Relaxed crystal structures

TiGa3 (I4/mmm), relaxed in PBE:
{"group": "I4/mmm", "cell": {"a": 3.802, "c": 8.82}, "sites": [["Ti", "2a", 0, 0, 0], ["Ga", "2b", 0, 0, 0.5], ["Ga", "4d", 0, 0.5, 0.25]]}

GaAlN2 (I-42d), relaxed in PBE:
{"group": "I-42d", "cell": {"a": 4.473, "c": 8.956}, "sites": [["Ga", "4a", 0, 0, 0], ["Al", "4b", 0, 0, 0.5], ["N", "8d", 0.2635, 0.25, 0.125]]}

GaBN2 (I-42d), relaxed in PBE:
{"group": "I-42d", "cell": {"a": 4.166, "c": 7.777}, "sites": [["Ga", "4a", 0, 0, 0], ["B", "4b", 0, 0, 0.5], ["N", "8d", 0.3194, 0.25, 0.125]]}

CrGaB (Cmcm), relaxed in PBE:
{"group": "Cmcm", "cell": {"a": 3.057, "b": 13.666, "c": 3.011}, "sites": [["Cr", "4c", 0, 0.4165, 0.25], ["Ga", "4c", 0, 0.194, 0.25], ["B", "4c", 0, 0.0313, 0.25]]}
